Relaxed structures: P63/mcm Hf5Ge3(0001) on R-3m Bi2Te3(0001)

1 cell of Hf5Ge3(0001) on 3 of Bi2Te3(0001), with [11-20] along [10-10]; the film is strained by −4.0% and −4.0% in the plane and +2.1% along its normal. The learned potential PET-MAD placed the film on the substrate, for up to three pairs of terminations. DFT then relaxed up to 6 Å on each side of the interface, with the rest of the substrate held and the rest of the film rigid, and the same atoms of each slab alone.

The interface (18 Bi, 15 Ge, 25 Hf and 27 Te atoms), relaxed in r2SCAN+rVV10:
85
Lattice="0 7.6092 0 -6.5898 -3.8046 0 0 0 57.6" pbc="T T F"
Te -6.583 -3.8 7.156
Te -4.386 0.005 7.156
Te -2.189 3.81 7.156
Bi -4.386 -2.531 8.863
Bi -6.583 1.273 8.863
Bi -2.19 1.273 8.863
Te -6.586 -1.264 10.927
Te -2.193 -1.264 10.927
Te -4.39 2.54 10.927
Bi -4.393 0 12.964
Bi 0 0 12.964
Bi -2.197 3.805 12.964
Te -4.393 -2.536 14.683
Te -2.197 1.268 14.683
Te 0 5.073 14.683
Te -2.197 -1.268 17.695
Te -4.393 2.536 17.695
Te 0 2.536 17.695
Bi -4.393 0 19.414
Bi 0 0 19.414
Bi -2.197 3.805 19.414
Te -4.393 -2.536 21.452
Te -2.197 1.268 21.452
Te 0 5.073 21.452
Bi -2.197 -1.268 23.491
Bi -4.393 2.536 23.491
Bi 0 2.536 23.491
Te -4.393 0 25.21
Te 0 0 25.21
Te -2.197 3.805 25.21
Te -4.393 -2.536 28.222
Te -2.197 1.268 28.222
Te 0 5.073 28.222
Bi -2.197 -1.268 29.941
Bi -4.393 2.536 29.941
Bi 0 2.536 29.941
Te -4.296 -0.013 31.963
Te -2.292 3.79 31.963
Te 0.001 7.553 32.03
Bi -4.819 -2.138 33.921
Bi -1.774 1.669 33.928
Bi -6.589 0.288 34.815
Te -4.141 2.243 36.214
Te -2.459 6.044 36.213
Te -0.002 0.982 36.858
Hf -4.867 -0.397 37.298
Hf -1.729 3.403 37.292
Ge -0.006 4.661 38.926
Hf -1.651 -0.854 38.989
Hf -4.949 2.951 38.992
Ge -3.993 -2.201 39.341
Ge -2.604 1.601 39.337
Hf -0.004 1.834 39.629
Hf -4.497 0.183 40.477
Hf -2.105 3.983 40.475
Hf -0.006 6.035 41.616
Ge -2.622 -1.276 41.927
Ge -3.978 2.529 41.93
Hf -4.972 -2.66 42.137
Hf -1.626 1.143 42.133
Ge -0.006 3.255 42.097
Hf -4.398 0.279 43.42
Hf -2.202 4.083 43.418
Ge -4 -2.033 44.821
Hf -1.646 -0.668 44.824
Ge -2.595 1.777 44.821
Hf -0.002 2.173 44.824
Hf -4.954 3.131 44.822
Ge -0.008 4.892 44.822
Hf -4.399 0.277 46.242
Hf -2.2 4.084 46.243
Hf -4.967 -2.584 47.618
Hf -1.63 1.218 47.621
Hf -0.003 6.015 47.618
Ge -2.616 -1.229 47.666
Ge -3.979 2.575 47.659
Ge -0.005 3.298 47.667
Hf -4.396 0.285 49.174
Hf -2.207 4.083 49.174
Hf -1.598 -0.636 50.321
Hf -0.006 2.106 50.309
Hf -5.015 3.168 50.31
Ge -3.992 -2.021 50.466
Ge -2.612 1.787 50.472
Ge -0.009 4.878 50.451

The strained slab of P63/mcm Hf5Ge3(0001) alone (15 Ge and 25 Hf atoms), relaxed in r2SCAN+rVV10:
40
Lattice="0 7.6092 0 -6.5898 -3.8046 0 0 0 25.92" pbc="T T F"
Hf -4.42 0.162 6.557
Hf -2.194 3.952 6.557
Ge -3.964 -2.13 7.798
Ge -2.643 1.67 7.811
Ge -0.012 4.728 7.838
Hf -1.591 -0.759 8.271
Hf -0.009 1.986 8.258
Hf -5.021 3.049 8.263
Hf -4.4 0.15 9.408
Hf -2.215 3.957 9.407
Hf -4.973 -2.713 10.947
Ge -2.613 -1.352 10.864
Hf -1.638 1.09 10.947
Ge -4.001 2.453 10.864
Ge -0.011 3.155 10.857
Hf -0.012 5.875 10.948
Hf -4.404 0.149 12.287
Hf -2.207 3.954 12.285
Ge -4.006 -2.162 13.688
Hf -1.651 -0.798 13.691
Ge -2.6 1.647 13.688
Hf -0.007 2.043 13.691
Hf -4.96 3.002 13.689
Ge -0.013 4.762 13.689
Hf -4.404 0.147 15.109
Hf -2.205 3.954 15.11
Hf -4.972 -2.714 16.485
Ge -2.621 -1.359 16.533
Hf -1.636 1.088 16.488
Ge -3.985 2.445 16.525
Ge -0.011 3.168 16.534
Hf -0.008 5.885 16.485
Hf -4.402 0.155 18.041
Hf -2.212 3.953 18.041
Hf -1.604 -0.766 19.188
Hf -0.012 1.977 19.176
Hf -5.02 3.039 19.177
Ge -3.998 -2.15 19.332
Ge -2.618 1.657 19.339
Ge -0.015 4.748 19.318

The interface (18 Bi, 15 Ge, 25 Hf and 27 Te atoms), relaxed in r2SCAN+rVV10:
85
Lattice="0 7.6092 0 -6.5898 -3.8046 0 0 0 57.6" pbc="T T F"
Te -6.583 -3.8 6.708
Te -4.386 0.005 6.708
Te -2.189 3.81 6.708
Bi -4.386 -2.531 8.415
Bi -6.583 1.273 8.415
Bi -2.19 1.273 8.415
Te -6.586 -1.264 10.479
Te -2.193 -1.264 10.479
Te -4.39 2.54 10.479
Bi -4.393 0 12.515
Bi 0 0 12.515
Bi -2.197 3.805 12.515
Te -4.393 -2.536 14.234
Te -2.197 1.268 14.234
Te 0 5.073 14.234
Te -2.197 -1.268 17.247
Te -4.393 2.536 17.247
Te 0 2.536 17.247
Bi -4.393 0 18.966
Bi 0 0 18.966
Bi -2.197 3.805 18.966
Te -4.393 -2.536 21.004
Te -2.197 1.268 21.004
Te 0 5.073 21.004
Bi -2.197 -1.268 23.043
Bi -4.393 2.536 23.043
Bi 0 2.536 23.043
Te -4.393 0 24.762
Te 0 0 24.762
Te -2.197 3.805 24.762
Te -4.393 -2.536 27.774
Te -2.197 1.268 27.774
Te 0 5.073 27.774
Bi -2.197 -1.268 29.493
Bi -4.393 2.536 29.493
Bi 0 2.536 29.493
Te -4.357 0.033 31.57
Te -0.052 0.016 31.569
Te -2.193 3.753 31.567
Bi -4.397 -2.538 33.398
Bi -2.203 1.27 33.614
Bi -0.005 5.072 33.614
Te -6.49 -1.475 35.386
Te -2.435 -1.254 35.386
Te -4.267 2.736 35.392
Hf -0.003 5.074 36.552
Ge -0.427 -0.218 38.099
Ge -4.377 0.477 38.099
Ge -1.8 3.552 38.1
Hf -5.998 -1.603 38.268
Hf -4.407 3.224 38.275
Hf -2.787 5.995 38.271
Hf -2.202 1.271 39.423
Hf -0.004 5.074 39.478
Ge -1.803 -1.028 40.943
Ge -4.39 2.073 40.942
Ge -0.412 2.764 40.944
Hf -4.406 -0.643 41.014
Hf -6.034 4.122 41.019
Hf -2.757 4.135 41.017
Hf -2.202 1.268 42.363
Hf -0.007 5.075 42.365
Hf -6.042 -1.589 43.795
Hf -2.76 -1.586 43.796
Ge -0.4 -0.23 43.792
Ge -4.402 0.458 43.792
Hf -4.396 3.179 43.793
Ge -1.804 3.58 43.794
Hf -2.202 1.271 45.196
Hf -0.007 5.075 45.198
Hf -4.415 -0.672 46.576
Ge -4.377 2.053 46.646
Hf -6.029 4.124 46.581
Hf -2.762 4.145 46.575
Ge -1.798 -1.003 46.658
Ge -0.443 2.76 46.661
Hf -0.002 5.081 48.048
Hf -2.223 1.274 48.196
Hf -5.978 -1.564 49.245
Hf -4.447 3.272 49.219
Hf -2.806 5.961 49.238
Ge -0.511 -0.158 49.785
Ge -4.305 0.537 49.831
Ge -1.811 3.468 49.785
Hf -0.036 5.092 50.863

The strained slab of P63/mcm Hf5Ge3(0001) alone (15 Ge and 25 Hf atoms), relaxed in r2SCAN+rVV10:
40
Lattice="0 7.6092 0 -6.5898 -3.8046 0 0 0 28" pbc="T T F"
Hf -0.017 5.079 6.945
Ge -0.462 -0.214 8.096
Ge -4.36 0.515 8.057
Ge -1.782 3.526 8.114
Hf -5.979 -1.599 8.567
Hf -4.415 3.257 8.586
Hf -2.804 5.982 8.577
Hf -2.218 1.262 9.565
Hf -6.58 1.272 9.748
Ge -1.809 -1.016 11.145
Ge -0.422 2.748 11.141
Hf -4.409 -0.647 11.245
Ge -4.372 2.071 11.155
Hf -6.033 4.116 11.245
Hf -2.747 4.134 11.243
Hf -2.198 1.265 12.573
Hf -0.006 5.073 12.575
Hf -6.039 -1.593 14.01
Hf -2.757 -1.59 14.01
Ge -4.399 0.455 14.007
Hf -4.393 3.175 14.008
Ge -1.801 3.576 14.008
Ge -0.398 7.376 14.007
Hf -2.2 1.267 15.41
Hf -0.004 5.071 15.413
Hf -4.412 -0.675 16.791
Hf -6.026 4.12 16.796
Hf -2.76 4.141 16.789
Ge -1.796 -1.006 16.872
Ge -4.375 2.049 16.86
Ge -0.44 2.756 16.875
Hf -6.589 1.273 18.262
Hf -2.221 1.271 18.41
Hf -4.445 3.268 19.434
Hf -5.975 -1.568 19.46
Hf -2.803 5.958 19.452
Ge -0.508 -0.162 19.999
Ge -4.303 0.534 20.046
Ge -1.809 3.464 20
Hf -0.034 5.088 21.077

The interface (18 Bi, 15 Ge, 25 Hf and 27 Te atoms), relaxed in r2SCAN+rVV10:
85
Lattice="0 7.6092 0 -6.5898 -3.8046 0 0 0 57.6" pbc="T T F"
Te -6.583 -3.8 6.745
Te -4.386 0.005 6.745
Te -2.189 3.81 6.745
Bi -4.386 -2.531 8.452
Bi -6.583 1.273 8.452
Bi -2.19 1.273 8.452
Te -6.586 -1.264 10.516
Te -2.193 -1.264 10.516
Te -4.39 2.54 10.516
Bi -4.393 0 12.552
Bi 0 0 12.552
Bi -2.197 3.805 12.552
Te -4.393 -2.536 14.271
Te -2.197 1.268 14.271
Te 0 5.073 14.271
Te -2.197 -1.268 17.284
Te -4.393 2.536 17.284
Te 0 2.536 17.284
Bi -4.393 0 19.003
Bi 0 0 19.003
Bi -2.197 3.805 19.003
Te -4.393 -2.536 21.041
Te -2.197 1.268 21.041
Te 0 5.073 21.041
Bi -2.197 -1.268 23.079
Bi -4.393 2.536 23.079
Bi 0 2.536 23.079
Te -4.393 0 24.798
Te 0 0 24.798
Te -2.197 3.805 24.798
Te -4.393 -2.536 27.811
Te -2.197 1.268 27.811
Te 0 5.073 27.811
Bi -2.197 -1.268 29.53
Bi -4.393 2.536 29.53
Bi 0 2.536 29.53
Te -4.437 -0.025 31.601
Te -6.549 3.78 31.602
Te -2.197 3.853 31.601
Bi -2.197 1.267 33.474
Bi -6.588 1.265 33.653
Bi -4.392 5.07 33.653
Te -2.201 -1.161 35.317
Te -4.309 2.486 35.318
Te -0.097 2.483 35.318
Ge -4.808 -0.226 38.089
Ge -6.201 3.579 38.081
Ge -2.209 4.276 38.091
Hf -2.209 -0.601 38.221
Hf -3.831 2.211 38.226
Hf -0.585 2.213 38.222
Hf -4.409 -2.532 39.398
Hf -0.011 5.083 39.398
Ge -6.2 -1.028 40.907
Ge -4.811 2.777 40.913
Ge -2.21 5.882 40.906
Hf -3.846 0.331 41.019
Hf -0.576 0.332 41.016
Hf -2.21 3.165 41.02
Hf -4.407 -2.526 42.337
Hf -0.016 5.08 42.339
Hf -2.208 -0.619 43.771
Ge -4.802 -0.222 43.77
Hf -3.854 2.222 43.773
Hf -0.572 2.225 43.773
Ge -6.206 3.587 43.771
Ge -2.214 4.27 43.77
Hf -4.409 -2.527 45.175
Hf -0.014 5.083 45.173
Ge -6.202 -1.026 46.571
Hf -3.853 0.33 46.605
Hf -0.576 0.33 46.606
Ge -4.814 2.78 46.576
Hf -2.212 3.17 46.605
Ge -2.213 5.881 46.57
Hf -4.409 -2.524 48.047
Hf -0.018 5.083 48.047
Hf -2.213 -0.576 49.209
Hf -3.823 2.208 49.213
Hf -0.607 2.21 49.213
Ge -4.838 -0.234 49.592
Ge -6.179 3.571 49.59
Ge -2.215 4.311 49.595
Hf -4.412 -2.523 50.878
Hf -0.016 5.085 50.878

The strained slab of P63/mcm Hf5Ge3(0001) alone (15 Ge and 25 Hf atoms), relaxed in r2SCAN+rVV10:
40
Lattice="0 7.6092 0 -6.5898 -3.8046 0 0 0 25.92" pbc="T T F"
Ge -4.802 -0.219 6.485
Ge -6.211 3.587 6.491
Ge -2.211 4.269 6.479
Hf -2.212 -0.583 6.79
Hf -3.824 2.208 6.784
Hf -0.599 2.209 6.787
Hf -4.405 -2.527 7.828
Hf -0.017 5.08 7.829
Ge -6.201 -1.028 9.387
Ge -4.812 2.778 9.386
Ge -2.211 5.885 9.39
Hf -3.855 0.328 9.461
Hf -0.568 0.328 9.464
Hf -2.212 3.174 9.459
Hf -4.408 -2.528 10.8
Hf -0.015 5.081 10.801
Hf -2.208 -0.62 12.23
Ge -4.802 -0.223 12.229
Hf -3.854 2.222 12.232
Hf -0.572 2.225 12.232
Ge -6.206 3.586 12.23
Ge -2.214 4.269 12.229
Hf -4.409 -2.528 13.635
Hf -0.014 5.082 13.632
Ge -6.202 -1.027 15.03
Ge -4.814 2.779 15.035
Ge -2.213 5.88 15.029
Hf -3.853 0.329 15.064
Hf -0.575 0.33 15.065
Hf -2.212 3.169 15.065
Hf -4.409 -2.525 16.507
Hf -0.018 5.082 16.506
Hf -2.213 -0.576 17.668
Hf -3.822 2.208 17.672
Hf -0.607 2.21 17.672
Ge -6.179 3.57 18.049
Ge -4.838 -0.235 18.051
Ge -2.215 4.31 18.054
Hf -4.412 -2.524 19.337
Hf -0.016 5.084 19.337
